Relaxed structures: Cu2GeS2Se

Films of Cu2GeS2Se with (010) faces were cut to different thicknesses. Each has the bulk's composition, and bare surfaces. Indices refer to the conventional cell of the ordered crystal (Imm2). The in-plane lattice was held at the bulk's, and all atoms relaxed.

The (010) surface of Cu2GeS2Se (Imm2), 5.6 Å film, relaxed in r2SCAN:
6
Lattice="3.8303 0 0 0 5.3781 0 0 0 16.9557" pbc="T T F"
S 1.915 1.189 6.529
Cu 0 0.193 6.977
Ge 1.915 2.222 8.478
Se 0 3.765 8.478
Cu 0 0.193 9.979
S 1.915 1.189 10.427

The (010) surface of Cu2GeS2Se (Imm2), 5.6 Å film, relaxed in PBEsol:
6
Lattice="3.8165 0 0 0 5.3217 0 0 0 16.9557" pbc="T T F"
S 1.908 1.163 6.51
Cu 0 0.206 6.987
Ge 1.908 2.185 8.478
Se 0 3.736 8.478
Cu 0 0.206 9.969
S 1.908 1.163 10.446

The (010) surface of Cu2GeS2Se (Imm2), 11.2 Å film, relaxed in r2SCAN:
12
Lattice="3.8303 0 0 0 5.3781 0 0 0 22.5509" pbc="T T F"
S 1.915 1.231 6.515
Cu 0 0.248 6.98
Ge 1.915 2.305 8.434
Se 0 3.845 8.494
S 1.915 1.167 10.357
Cu 0 5.335 10.463
Cu 1.915 2.646 12.088
S 0 3.856 12.194
Se 1.915 1.156 14.057
Ge 0 4.994 14.117
Cu 1.915 2.937 15.571
S 0 3.92 16.035

The (010) surface of Cu2GeS2Se (Imm2), 11.2 Å film, relaxed in PBEsol:
12
Lattice="3.8165 0 0 0 5.3217 0 0 0 22.5509" pbc="T T F"
S 1.908 1.209 6.519
Cu 0 0.267 7.007
Ge 1.908 2.275 8.455
Se 0 3.822 8.516
S 1.908 1.133 10.39
Cu 0 5.276 10.461
Cu 1.908 2.615 12.09
S 0 3.794 12.161
Se 1.908 1.161 14.035
Ge 0 4.936 14.096
Cu 1.908 2.928 15.544
S 0 3.87 16.032

The (010) surface of Cu2GeS2Se (Imm2), 16.8 Å film, relaxed in r2SCAN:
18
Lattice="3.8303 0 0 0 5.3781 0 0 0 28.1461" pbc="T T F"
S 1.915 1.244 6.498
Cu 0 0.261 6.962
Ge 1.915 2.318 8.417
Se 0 3.858 8.475
S 1.915 1.183 10.341
Cu 0 5.35 10.439
Cu 1.915 2.661 12.074
S 0 3.878 12.179
Se 1.915 1.215 14.073
Ge 0 5.045 14.073
S 0 3.878 15.967
Cu 1.915 2.661 16.072
Cu 0 5.35 17.707
S 1.915 1.183 17.805
Ge 1.915 2.318 19.729
Se 0 3.858 19.671
Cu 0 0.261 21.185
S 1.915 1.244 21.649

The (010) surface of Cu2GeS2Se (Imm2), 16.8 Å film, relaxed in PBEsol:
18
Lattice="3.8165 0 0 0 5.3217 0 0 0 28.1461" pbc="T T F"
S 1.908 1.223 6.518
Cu 0 0.28 7.007
Ge 1.908 2.289 8.455
Se 0 3.836 8.516
S 1.908 1.151 10.392
Cu 0 5.292 10.456
Cu 1.908 2.633 12.09
S 0 3.819 12.167
Se 1.908 1.23 14.073
Ge 0 4.994 14.073
S 0 3.819 15.979
Cu 1.908 2.633 16.056
Cu 0 5.292 17.69
S 1.908 1.151 17.754
Se 0 3.836 19.63
Ge 1.908 2.289 19.691
Cu 0 0.28 21.139
S 1.908 1.223 21.628

The (010) surface of Cu2GeS2Se (Imm2), 22.4 Å film, relaxed in r2SCAN:
24
Lattice="3.8303 0 0 0 5.3781 0 0 0 33.7413" pbc="T T F"
S 1.915 1.251 6.479
Cu 0 0.268 6.943
Ge 1.915 2.325 8.398
Se 0 3.865 8.457
S 1.915 1.19 10.322
Cu 0 5.357 10.422
Cu 1.915 2.667 12.055
S 0 3.884 12.161
Se 1.915 1.223 14.054
Ge 0 5.052 14.056
Cu 1.915 2.669 16.048
S 0 3.887 15.951
Cu 0 5.358 17.694
S 1.915 1.198 17.79
Ge 1.915 2.363 19.685
Se 0 3.912 19.687
S 1.915 1.195 21.58
Cu 0 5.356 21.686
Cu 1.915 2.668 23.32
S 0 3.879 23.419
Se 1.915 1.176 25.284
Ge 0 5.014 25.344
Cu 1.915 2.957 26.798
S 0 3.94 27.263

The (010) surface of Cu2GeS2Se (Imm2), 22.4 Å film, relaxed in PBEsol:
24
Lattice="3.8165 0 0 0 5.3217 0 0 0 33.7413" pbc="T T F"
S 1.908 1.229 6.517
Cu 0 0.287 7.007
Ge 1.908 2.296 8.454
Se 0 3.843 8.516
S 1.908 1.158 10.392
Cu 0 5.299 10.456
Cu 1.908 2.641 12.09
S 0 3.826 12.166
Se 1.908 1.236 14.073
Ge 0 5 14.073
S 0 3.829 15.982
Cu 1.908 2.642 16.051
Cu 0 5.303 17.691
S 1.908 1.168 17.759
Ge 1.908 2.339 19.668
Se 0 3.897 19.669
S 1.908 1.165 21.575
Cu 0 5.301 21.651
Cu 1.908 2.638 23.285
S 0 3.819 23.35
Se 1.908 1.182 25.225
Ge 0 4.956 25.288
Cu 1.908 2.948 26.735
S 0 3.89 27.224
